Relaxed structures: amorphous Ge19Si16Sn15Te50

A learned potential made each cell by melting and quenching, and DFT then relaxed it at 0 K.

A cell of the glass, with its volume free (Ge19Si16Sn15Te50), relaxed in r2SCAN+rVV10:
100
Lattice="14.6844 0 0 0 14.6844 0 0 0 14.6844" pbc="T T T"
Te 0.648 9.027 0.176
Ge 8.614 13.141 0.24
Ge 5.82 7.315 0.482
Te 10.613 4.506 1.041
Si 9.199 7.982 1.038
Te 13.083 1.232 1.143
Te 5.722 13.235 1.078
Si 0.436 2.718 1.641
Sn 7.344 4.135 1.592
Te 0.142 5.218 1.565
Te 4.142 9.445 1.597
Ge 4 2.177 1.761
Te 4.392 4.928 1.79
Si 6.292 10.735 1.767
Ge 13.798 11.956 2.083
Te 11.336 8.684 2.225
Te 1.819 12.487 2.226
Te 7.529 6.961 2.691
Sn 12.409 5.656 3.084
Ge 8.1 10.316 3.427
Si 6.59 13.829 3.434
Te 12.896 14.258 3.412
Te 8.952 12.912 3.459
Te 1.867 2.267 3.696
Te 0.261 8.316 3.76
Te 6.514 1.58 3.984
Sn 10.009 1.886 4.093
Sn 2.89 10.238 4.224
Ge 13.766 10.668 4.296
Sn 1.031 14.21 4.463
Ge 10.2 8.413 4.701
Te 12.74 3.056 4.868
Te 5.06 12.674 5.118
Te 3.855 7.326 5.264
Te 8.954 4.379 5.359
Ge 6.703 10.626 5.48
Te 11.515 10.606 5.677
Si 11.853 6.958 5.9
Si 14.16 7.441 6.04
Si 11.344 4.662 6.208
Te 0.645 11.374 6.277
Te 4.846 3.871 6.487
Te 9.949 0.291 6.609
Te 0.738 5.312 6.724
Ge 5.246 9.034 6.685
Sn 7.492 2.166 7
Te 2.366 0.054 7.272
Si 2.726 6.75 7.514
Te 8.259 11.45 7.493
Te 7.219 7.532 7.585
Ge 14.559 9.204 7.667
Te 13.763 1.076 8.045
Ge 3.755 10.515 8.123
Sn 4.071 1.879 8.327
Te 11.121 7.525 8.283
Ge 12.248 9.944 8.391
Ge 11.175 1.495 8.596
Ge 4.48 5.497 8.599
Ge 2.079 8.732 8.727
Te 11.247 4.156 8.765
Si 7.506 9.582 9.037
Te 6.075 14.642 9.141
Sn 14.267 3.889 9.555
Te 10.93 12.69 9.612
Te 0.125 12.143 9.693
Te 7.828 3.521 9.89
Sn 3.113 12.957 9.898
Te 2.862 3.846 10.046
Te 5.403 10.229 10.23
Si 14.334 14.587 10.237
Si 10.661 0.273 10.685
Sn 6.262 6.025 10.76
Te 8.949 8.739 10.921
Si 6.897 1.504 11.011
Ge 1.893 8.288 11.178
Te 1.809 0.665 11.26
Te 12.578 9.366 11.497
Te 0.308 6.219 11.638
Sn 10.14 11.147 11.836
Si 12.672 0.247 11.859
Si 8.674 0.34 11.97
Si 14.1 11.308 12.006
Ge 4.575 4.274 12.208
Te 7.638 12.725 12.248
Te 4.107 7.629 12.474
Te 13.339 2.626 12.569
Si 1.283 10.118 12.694
Te 5.244 1.783 12.878
Sn 10.456 3.557 12.879
Te 3.225 11.701 12.923
Ge 13.334 13.158 13.444
Te 7.508 5.383 13.609
Sn 13.232 7.377 13.752
Sn 2.692 5.381 13.934
Ge 9.989 6.492 13.925
Sn 1.398 13.891 14.02
Te 9.231 1.138 14.313
Te 2.069 2.271 14.449
Te 11.225 11.837 14.406
Te 7.618 9.675 14.457

A cell of the glass, with its volume free (Ge19Si16Sn15Te50), relaxed in r2SCAN+rVV10:
100
Lattice="14.7434 0 0 0 14.7434 0 0 0 14.7434" pbc="T T T"
Te 0.461 2.446 0.129
Ge 3.178 2.952 0.077
Ge 2.749 8.452 0.214
Te 13.723 10.913 0.283
Sn 10.586 5.556 0.932
Te 5.584 11.271 0.916
Te 11.731 14.093 0.937
Te 3.975 0.735 1.499
Si 11.3 1.763 1.517
Te 14.268 6.431 1.456
Te 9.747 10.244 1.607
Te 7.998 4.218 1.695
Ge 8.905 1.751 1.868
Te 6.329 7.503 1.861
Si 14.492 3.995 1.97
Te 3.398 5.098 2.249
Te 2.26 9.348 2.666
Ge 10.231 7.928 2.925
Ge 7.333 9.905 2.871
Si 12.744 2.881 3.022
Si 4.547 10.51 3.117
Ge 2.356 1.453 3.363
Ge 5.642 2.594 3.431
Si 1.604 3.766 3.357
Te 0.541 14.33 3.597
Te 7.658 0.804 3.996
Ge 4.549 8.168 3.983
Ge 11.666 12.275 4.071
Te 4.502 12.785 4.128
Te 11.423 4.568 4.404
Te 12.486 8.375 4.358
Ge 13.625 1.315 4.617
Te 11.302 0.199 4.767
Te 8.35 7.938 4.889
Te 9.141 12.045 5.162
Te 4.118 1.216 5.356
Te 6.134 4.79 5.358
Ge 1.486 4.124 5.738
Te 0.419 11.025 5.721
Sn 8.508 3.123 5.923
Si 12.716 11.571 6.208
Ge 9.422 9.792 6.423
Si 14.448 2.621 6.459
Te 0.224 6.31 6.46
Si 11.789 9.479 6.511
Ge 13.03 4.551 6.561
Ge 3.88 12.308 6.649
Sn 3.871 3.715 6.881
Te 3.999 9.713 6.856
Sn 1.355 13.546 6.985
Sn 9.891 14.266 7.393
Te 9.505 5.753 7.524
Te 6.136 13.278 7.821
Sn 1.4 9.532 8.136
Te 6.741 2.287 8.331
Te 12.431 12.977 8.278
Ge 11.483 4.418 8.525
Te 6.664 7.984 8.67
Si 8.534 9.738 8.673
Te 2.734 1.74 8.788
Te 14.388 1.811 8.834
Te 3.78 6.008 8.771
Te 12.555 8.574 8.775
Te 11.37 1.851 8.927
Ge 7.49 11.783 9.519
Si 8.103 6.071 9.584
Te 1.397 12.073 9.566
Si 6.865 4.123 10.095
Sn 1.068 6.806 10.145
Ge 10.322 8.965 10.156
Te 9.197 13.605 10.407
Sn 6.757 0.451 10.741
Si 4.669 4.658 10.716
Si 2.987 3.058 10.939
Te 11.734 5.201 10.994
Sn 13.479 11.666 10.972
Sn 3.868 13.222 10.965
Si 9.768 6.779 11.104
Te 3.211 8.839 11.163
Te 0.953 4.283 11.637
Te 6.196 11.466 11.746
Te 8.15 2.898 11.897
Te 13.688 14.329 11.952
Sn 6.123 8.345 12.128
Te 10.688 10.678 12.108
Te 13.848 7.731 12.399
Te 3.681 1.276 12.563
Si 14.621 10.035 12.853
Sn 10.772 0.307 13.014
Te 4.938 5.647 12.992
Si 2.161 10.005 13.17
Te 8.968 7.015 13.49
Te 2.731 12.451 13.548
Te 11.463 3.02 14.07
Sn 6.267 2.921 14.17
Sn 11.448 8.82 14.293
Te 7.901 0.295 14.686
Ge 1.838 6.055 14.73
Ge 5.169 8.867 14.656
Sn 14.683 13.823 14.683

A cell of the glass, with its volume free (Ge19Si16Sn15Te50), relaxed in r2SCAN+rVV10:
100
Lattice="14.6516 0 0 0 14.6516 0 0 0 14.6516" pbc="T T T"
Te 6.143 3.335 0.429
Ge 3.462 8.362 0.67
Ge 7.534 7.059 0.973
Te 12.78 10.779 1.038
Sn 11.824 0.133 1.215
Sn 9.793 3.356 1.204
Te 1.308 6.985 1.332
Si 2.767 4.947 1.619
Ge 3.58 12.503 1.562
Te 1.437 2.791 1.748
Te 9.016 9.232 1.685
Sn 0.572 12.197 1.803
Te 6.38 12.408 1.796
Te 8.942 0.645 1.985
Te 12.427 2.738 2.418
Te 12.144 6.58 2.482
Ge 4.805 8.88 2.668
Si 6.868 10.073 2.674
Si 6.215 3.893 2.888
Te 4.467 0.358 3.412
Te 8.258 5.451 3.381
Ge 4.202 5.056 3.485
Ge 3.584 10.855 3.522
Te 12.749 13.199 3.524
Si 2.411 1.81 3.888
Te 1.173 9.919 3.982
Ge 6.601 1.856 4.198
Ge 10.302 7.756 4.18
Si 4.709 7.199 4.344
Te 9.155 12.263 4.564
Ge 9.091 0.783 4.768
Si 11.514 2.231 4.79
Si 7.242 10.65 4.896
Te 14.539 5.117 4.99
Si 13.075 0.473 5.142
Si 3.299 3.567 5.083
Te 12.094 9.613 5.126
Si 0.786 0.815 5.386
Ge 6.744 6.518 5.393
Te 5.034 11.7 5.638
Ge 14.501 11.465 5.833
Te 1.922 13.279 5.799
Te 2.995 7.829 6.11
Si 12.5 4.008 6.157
Te 8.041 8.627 6.348
Te 5.268 2.607 6.41
Te 10.757 5.88 6.408
Si 1.737 4.345 6.621
Sn 10.597 11.378 7.01
Sn 13.169 7.578 7.093
Ge 6.028 5.056 7.342
Te 12.506 13.823 7.284
Ge 3.574 5.684 7.498
Te 1.063 2.098 7.621
Te 8.687 2.089 7.816
Sn 5.342 9.336 8.011
Te 0.721 9.759 8.136
Ge 8.34 13.281 8.303
Ge 13.133 3.396 8.588
Sn 8.231 4.8 9.042
Sn 11.265 1.281 9.072
Sn 1.989 12.412 9.245
Te 5.955 14.556 9.155
Te 0.254 5.46 9.326
Te 11.58 8.817 9.258
Te 7.646 10.847 9.412
Te 3.401 6.307 10.036
Te 6.157 7.254 9.956
Si 13.666 9.965 10.022
Sn 4.061 3.313 10.216
Te 11.11 4.704 10.326
Te 3.53 10.11 10.408
Te 9.937 13.621 10.436
Ge 7.946 1.284 10.545
Te 13.961 12.401 10.597
Ge 5.723 11.24 11.19
Te 6.675 3.76 11.332
Te 13.71 1.611 11.361
Si 5.31 13.593 11.404
Sn 8.782 8.557 11.518
Te 2.896 14.107 11.698
Si 11.981 3.268 12.146
Sn 0.855 5.901 12.167
Te 0.037 8.89 12.163
Te 10.717 10.53 12.451
Te 2.705 3.235 12.836
Sn 12.587 13.917 12.867
Te 6.678 14.598 13.22
Te 10.169 1.974 13.295
Te 6.753 10.029 13.263
Te 4.693 6.965 13.426
Te 9.326 6.284 13.659
Ge 12.526 9.162 13.689
Te 13.281 4.765 13.848
Sn 8.401 12.306 14.232
Si 4.104 4.7 14.374
Te 2.724 10.669 14.377
Sn 3.196 0.506 14.512
Ge 11.74 6.887 14.592
Te 0.273 14.488 14.591

A cell of the glass, with its volume free (Ge19Si16Sn15Te50), relaxed in r2SCAN+rVV10:
100
Lattice="14.6851 0 0 0 14.6851 0 0 0 14.6851" pbc="T T T"
Sn 11.467 4.549 0.523
Si 0.97 13.425 0.542
Te 14.678 5.014 0.596
Te 8.279 4.117 0.654
Ge 1.831 1.01 0.912
Si 14.55 2.493 0.958
Te 2.462 11.511 1.372
Si 13.497 13.104 1.463
Si 7.03 8.783 1.642
Sn 5.263 13.189 1.593
Ge 14.147 9.098 1.822
Te 3.472 4.515 1.884
Te 9.29 7.743 1.961
Te 7.486 11.257 2.195
Te 5.895 1.444 2.429
Te 1.712 8.104 2.638
Ge 3.326 1.997 2.679
Te 10.242 0.167 2.853
Si 0.178 6.121 2.938
Si 12.776 0.046 3.023
Te 12.632 7.324 3.025
Si 13.783 2.175 3.137
Sn 6.26 4.876 3.072
Te 13.654 11.239 3.195
Te 5.34 7.839 3.262
Te 11.892 3.833 3.608
Sn 1.97 12.858 4.231
Ge 6.024 10.639 4.567
Si 10.515 1.914 4.664
Te 4.94 13.195 4.713
Ge 1.029 4.999 4.901
Si 0.428 2.659 5.012
Sn 10.861 11.893 4.977
Te 8.158 2.722 5.087
Ge 3.2 6.376 5.065
Te 2.636 1.423 5.201
Ge 7.965 7.765 5.224
Te 13.29 13.782 5.322
Te 4.902 4.445 5.777
Te 1.533 10.474 5.883
Te 10.259 6.401 6.211
Te 8.079 10.241 6.443
Si 11.651 1.221 6.657
Te 14.254 6.323 6.662
Ge 6.228 6.552 6.81
Te 12.359 10.065 6.845
Sn 4.255 10.484 6.813
Ge 9.039 4.235 7.039
Te 9.865 13.904 7.02
Ge 13.93 2.145 7.076
Te 3.881 7.604 7.649
Ge 14.428 11.783 7.631
Sn 6.839 13.204 7.849
Te 0.841 0.351 8.095
Ge 10.426 2.632 8.268
Ge 13.933 4.33 8.312
Te 7.267 5.053 8.789
Sn 10.606 11.443 8.766
Te 6.567 1.262 8.906
Te 4.086 12.424 9.148
Sn 9.903 6.961 9.199
Te 3.178 4.082 9.257
Ge 14.057 8.29 9.285
Si 8.944 1.499 9.811
Te 11.692 4.436 9.779
Te 0.718 10.518 9.85
Si 0.854 4.494 10.083
Te 12.154 13.593 10.215
Sn 2.531 1.369 10.264
Te 6.53 8.798 10.301
Te 8.047 12.451 10.493
Ge 4.142 10.22 10.731
Te 11.817 8.872 10.784
Si 9.784 14.293 10.937
Sn 4.043 7.063 11.086
Te 0.659 6.735 11.27
Sn 5.792 14.089 11.446
Te 0.283 2.636 11.65
Te 8.988 2.884 11.897
Te 5.642 4.681 12.138
Ge 13.161 11.804 12.289
Te 9.154 6.735 12.366
Si 7.012 9.506 12.696
Te 0.827 13.275 12.719
Sn 12.553 7.044 12.942
Te 5.272 11.406 13.001
Ge 9.855 0.644 13.21
Sn 2.286 10.376 13.198
Te 9.163 10.594 13.394
Sn 2.921 4.187 13.461
Te 3.528 1.264 13.615
Si 7.25 5.819 13.751
Te 14.142 9.362 13.918
Te 7.423 14.386 14.038
Te 3.762 7.732 14.07
Ge 10.34 8.351 14.24
Si 6.275 7.947 14.275
Te 12.441 1.892 14.402
Ge 6.249 2.164 14.467
Te 11.703 12.726 14.48

A cell of the glass, with its volume free (Ge19Si16Sn15Te50), relaxed in r2SCAN+rVV10:
100
Lattice="14.5952 0 0 0 14.5952 0 0 0 14.5952" pbc="T T T"
Te 6.057 2.722 0.557
Sn 6.783 9.689 0.702
Si 4.351 13.209 0.972
Te 3.831 10.742 1.202
Te 10.44 13.652 1.27
Sn 12.45 1.361 1.443
Te 5.25 6.398 1.432
Ge 8.233 0.462 1.496
Sn 0.605 10.459 1.546
Te 9.363 8.062 1.727
Te 12.406 9.502 1.747
Te 1.219 7.511 1.966
Te 0.448 3.414 2.086
Si 6.398 13.598 2.09
Te 2.428 14.439 2.103
Te 10.534 3.539 2.274
Sn 12.945 5.466 2.427
Sn 12.462 12.32 2.904
Sn 3.812 2.453 3.04
Sn 7.848 5.969 3.022
Te 7.331 11.452 3.05
Ge 7.951 1.675 3.793
Sn 4.175 11.319 4.138
Te 5.59 0.297 4.174
Te 13.145 0.502 4.271
Ge 12.433 9.18 4.349
Si 1.585 7.808 4.405
Te 1.034 11.574 4.626
Ge 14.424 3.007 4.745
Te 4.04 8.369 4.744
Te 7.61 8.398 4.705
Te 5.197 4.878 4.904
Te 11.469 6.872 5.212
Te 11.095 11.227 5.173
Te 9.064 14.308 5.243
Si 0.06 9.361 5.259
Te 2.219 1.66 5.563
Te 1.266 5.622 5.746
Si 11.176 0.879 5.906
Ge 7.331 3.447 5.859
Te 10.863 3.285 6.295
Ge 9.308 7.747 6.55
Ge 3.654 5.098 7.016
Sn 7.532 11.75 6.991
Ge 3.485 8.935 7.4
Te 5.805 1.878 7.528
Sn 0.213 0.155 7.622
Si 3.472 2.769 7.56
Sn 13.684 6.295 7.712
Te 14.25 9.223 7.722
Te 8.438 5.628 7.842
Te 4.695 12.778 7.765
Sn 1.972 11.305 7.865
Te 11.856 14.061 7.934
Te 6.098 9.16 7.996
Te 13.966 3.041 8.254
Te 9.903 9.682 8.337
Si 3.596 6.837 8.761
Sn 10.8 2.141 9.361
Te 7.953 13.153 9.618
Ge 5.101 10.99 9.672
Si 2.743 2.411 9.817
Te 1.274 6.293 9.904
Te 1.97 0.032 10.029
Si 7.64 6.723 10.033
Te 7.945 2.825 10.224
Si 0.834 3.711 10.191
Si 8.549 8.941 10.429
Te 2.846 10.001 10.446
Sn 10.753 12.52 10.396
Si 5.31 6.632 10.494
Te 13.975 12.021 10.494
Te 11.222 4.987 10.567
Te 12.409 8.232 10.876
Ge 7.2 10.997 11.031
Si 8.719 4.964 11.203
Ge 13.652 0.224 11.576
Te 4.5 2.434 11.595
Te 10.898 0.365 11.952
Si 10.247 8.737 12.13
Si 13.216 10.258 12.118
Ge 4.771 4.973 12.186
Te 5.623 8.341 12.356
Te 14.399 3.049 12.517
Sn 1.726 12.035 12.49
Ge 11.9 4.024 12.958
Te 10.992 10.933 13.242
Te 4.185 13.932 13.194
Te 0.603 9.313 13.335
Te 2.562 5.524 13.406
Te 7.517 11.897 13.449
Ge 8.616 5.189 13.569
Ge 8.06 1.361 13.757
Ge 10.02 7.147 13.981
Te 14.424 13.914 14.038
Si 6.263 5.027 14.142
Ge 2.088 0.946 14.161
Te 12.595 6.304 14.188
Ge 9.805 3.165 14.323
Ge 3.559 7.824 14.263

A cell of the glass, with its volume free (Ge19Si16Sn15Te50), relaxed in r2SCAN+rVV10:
100
Lattice="14.7572 0 0 0 14.7572 0 0 0 14.7572" pbc="T T T"
Te 12.941 11.258 0.227
Ge 4.874 14.05 0.157
Te 3.93 1.911 0.408
Te 2.566 8.914 0.476
Ge 10.963 9.625 0.705
Te 11.67 3.148 0.756
Ge 5.302 6.022 0.936
Si 5.879 8.406 1.045
Sn 1.496 0.338 1.154
Si 3.136 11.185 1.377
Ge 8.424 1.254 1.454
Te 2.851 5.404 1.515
Ge 5.527 10.773 1.523
Te 12.085 7.495 1.881
Sn 9.636 5.576 2.076
Sn 10.962 13.17 2.074
Te 0.449 3.326 2.3
Ge 9.517 10.851 2.478
Te 6.493 14.349 2.477
Te 13.526 14.412 2.468
Si 13.023 2.146 2.646
Te 7.992 8.207 2.551
Te 6.544 4.617 2.783
Sn 1.332 7.821 2.931
Sn 3.889 3.144 3.069
Ge 7.106 11.771 3.119
Te 0.075 10.761 3.613
Si 2.429 11.67 3.584
Ge 9.567 2.366 3.693
Te 2.803 14.157 3.891
Te 3.998 8.141 4.233
Si 11.614 7.912 4.395
Te 9.646 14.486 4.365
Te 10.926 10.319 4.729
Te 12.355 2.639 5.049
Te 10.034 6.079 5.144
Sn 7.014 6.779 5.09
Si 3.761 10.478 5.12
Ge 6.049 11.402 5.346
Sn 1.113 1.543 5.526
Ge 12.138 14.714 5.574
Te 7.745 2.951 5.652
Te 13.665 7.213 5.698
Sn 14.567 9.876 6.335
Te 6.052 13.866 6.258
Te 7.262 9.576 6.8
Te 3.609 1.784 7.216
Te 2.481 10.225 7.324
Te 0.102 14.101 7.279
Ge 10.87 0.537 7.699
Sn 12.586 11.562 7.783
Sn 3.024 13.544 7.829
Sn 9.387 2.748 7.968
Te 9.752 12.952 8.103
Te 0.021 3.496 8.161
Te 3.489 5.688 8.254
Sn 10.842 5.682 8.335
Si 7.336 13.673 8.392
Te 11.18 8.954 8.521
Ge 5.202 10.186 8.478
Te 8.015 6.384 8.61
Si 2.508 3.407 8.787
Ge 14.465 1.082 9.24
Te 7.185 1.267 9.338
Te 0.361 7.652 9.582
Ge 8.806 10.359 9.616
Te 12.043 0.828 10.082
Te 6.406 12.077 10.144
Si 5.493 8.46 10.23
Si 13.035 8.929 10.241
Si 7.805 8.181 10.371
Si 4.427 6.365 10.527
Te 14.013 11.259 10.457
Te 2.611 13.497 10.743
Si 1.263 0.795 11.101
Te 2.77 2.82 11.235
Te 6.108 4.602 11.204
Te 11.609 5.482 11.301
Sn 14.739 5.248 11.43
Ge 8.466 0.084 11.507
Te 9.874 11.226 12.015
Si 12.199 7.794 12.092
Ge 1.465 8.732 12.099
Te 4.697 9.794 12.219
Te 9.28 2.55 12.311
Te 2.81 6.381 12.466
Sn 12.317 12.849 12.463
Si 8.298 7.868 12.624
Te 6.007 0.563 12.704
Te 14.532 0.74 13.18
Ge 10.364 8.94 13.151
Te 14.208 7.397 13.568
Si 6.655 9.134 13.716
Ge 6.308 4.619 13.842
Te 8.747 5.719 13.86
Ge 7.354 2.319 14.114
Sn 14.29 3.575 14.245
Te 7.328 11.471 14.432
Te 2.053 12.638 14.405
Te 9.938 14.478 14.615
